Relaxed structures: P42/mnm ZnSb2O6(100) on P41212 TeO2(101)

1 cell of ZnSb2O6(100) on 1 of TeO2(101), with [010] along [010]; the film is strained by +2.3% and −3.5% in the plane and +0.5% along its normal. The learned potential PET-MAD placed the film on the substrate, for up to three pairs of terminations. DFT then relaxed up to 6 Å on each side of the interface, with the rest of the substrate held and the rest of the film rigid, and the same atoms of each slab alone.

The strained slab of P42/mnm ZnSb2O6(100) alone (48 O, 16 Sb and 8 Zn atoms), relaxed in r2SCAN+rVV10:
72
Lattice="4.7759 0 0 0 8.9761 0 0 0 32" pbc="T T F"
O 0.5 5.081 6.642
O 0.503 8.315 6.642
O 0.744 2.21 6.845
Zn 0.05 6.698 7.568
Sb 4.773 0.684 7.822
Sb 4.772 3.735 7.822
O 3.66 2.21 8.533
O 3.616 5.127 8.651
O 3.616 8.269 8.65
O 1.365 6.698 9.235
O 1.313 0.691 9.257
O 1.313 3.729 9.256
Sb 2.31 5.188 10.124
Sb 2.31 8.208 10.124
Zn 2.363 2.21 10.173
O 3.21 6.698 11.022
O 3.285 0.658 11.078
O 3.284 3.761 11.078
O 0.89 5.16 11.54
O 0.89 8.236 11.539
O 0.824 2.21 11.583
Sb 4.715 0.689 12.482
Sb 4.714 3.731 12.482
Zn 4.715 6.698 12.483
O 3.832 2.21 13.391
O 3.773 5.163 13.441
O 3.773 8.232 13.442
O 1.386 0.675 13.867
O 1.384 3.745 13.868
O 1.445 6.697 13.919
Zn 2.326 2.21 14.827
Sb 2.327 5.176 14.828
Sb 2.327 8.219 14.828
O 3.21 6.698 15.735
O 3.268 0.675 15.788
O 3.269 3.743 15.785
O 0.879 5.163 16.212
O 0.881 8.233 16.213
O 0.822 2.21 16.264
Sb 4.715 0.689 17.173
Sb 4.714 3.731 17.173
Zn 4.715 6.698 17.173
O 3.832 2.21 18.081
O 3.773 5.163 18.131
O 3.773 8.232 18.132
O 1.386 0.675 18.557
O 1.384 3.745 18.558
O 1.445 6.697 18.609
Zn 2.326 2.21 19.517
Sb 2.327 5.176 19.518
Sb 2.327 8.219 19.518
O 3.212 6.698 20.425
O 3.274 0.676 20.467
O 3.277 3.744 20.465
O 0.897 5.15 20.934
O 0.897 8.247 20.933
O 0.826 2.21 20.983
Zn 4.747 6.699 21.827
Sb 4.695 0.701 21.88
Sb 4.696 3.72 21.881
O 3.747 2.21 22.772
O 3.704 5.187 22.751
O 3.704 8.209 22.753
O 1.224 0.645 23.364
O 1.223 3.772 23.367
O 1.271 6.697 23.474
Sb 2.383 5.168 24.189
Sb 2.381 8.226 24.189
Zn 2.433 2.21 24.438
O 3.112 6.698 25.191
O 2.886 0.598 25.374
O 2.894 3.821 25.372
